Relaxed structures: WMo6

In WMo6, every Mo atom was replaced by Co, Nb or Ta. Each began in the structure of WMo6, and the atoms and the lattice relaxed within its symmetry.

WMo6 (I4/mmm), relaxed in PBEsol (VASP):
{"group": "I4/mmm", "cell": {"a": 3.134, "c": 21.956}, "sites": [["Mo", "4e", 0, 0, 0.1431], ["Mo", "4e", 0, 0, 0.2856], ["Mo", "4e", 0, 0, 0.4283], ["W", "2a", 0, 0, 0]]}

WCo6 (I4/mmm), spin-polarized, relaxed in r2SCAN (VASP):
{"group": "I4/mmm", "cell": {"a": 2.571, "c": 24.612}, "sites": [["Co", "4e", 0, 0, 0.1478], ["Co", "4e", 0, 0, 0.2839], ["Co", "4e", 0, 0, 0.4189], ["W", "2a", 0, 0, 0]]}

WNb6 (I4/mmm), relaxed in PBEsol (VASP):
{"group": "I4/mmm", "cell": {"a": 3.241, "c": 22.852}, "sites": [["Nb", "4e", 0, 0, 0.1421], ["Nb", "4e", 0, 0, 0.286], ["Nb", "4e", 0, 0, 0.4309], ["W", "2a", 0, 0, 0]]}

WTa6 (I4/mmm), relaxed in PBEsol (VASP):
{"group": "I4/mmm", "cell": {"a": 3.258, "c": 22.873}, "sites": [["Ta", "4e", 0, 0, 0.1419], ["Ta", "4e", 0, 0, 0.286], ["Ta", "4e", 0, 0, 0.4315], ["W", "2a", 0, 0, 0]]}

WTa6 (I4/mmm), held on the lattice of WMo6, relaxed in r2SCAN (VASP):
{"group": "I4/mmm", "cell": {"a": 3.157, "c": 22.105}, "sites": [["Ta", "4e", 0, 0, 0.1423], ["Ta", "4e", 0, 0, 0.2859], ["Ta", "4e", 0, 0, 0.4308], ["W", "2a", 0, 0, 0]]}

WTa6 (I4/mmm), held on the lattice of WMo6, relaxed in PBEsol (VASP):
{"group": "I4/mmm", "cell": {"a": 3.134, "c": 21.956}, "sites": [["Ta", "4e", 0, 0, 0.1423], ["Ta", "4e", 0, 0, 0.2859], ["Ta", "4e", 0, 0, 0.4306], ["W", "2a", 0, 0, 0]]}
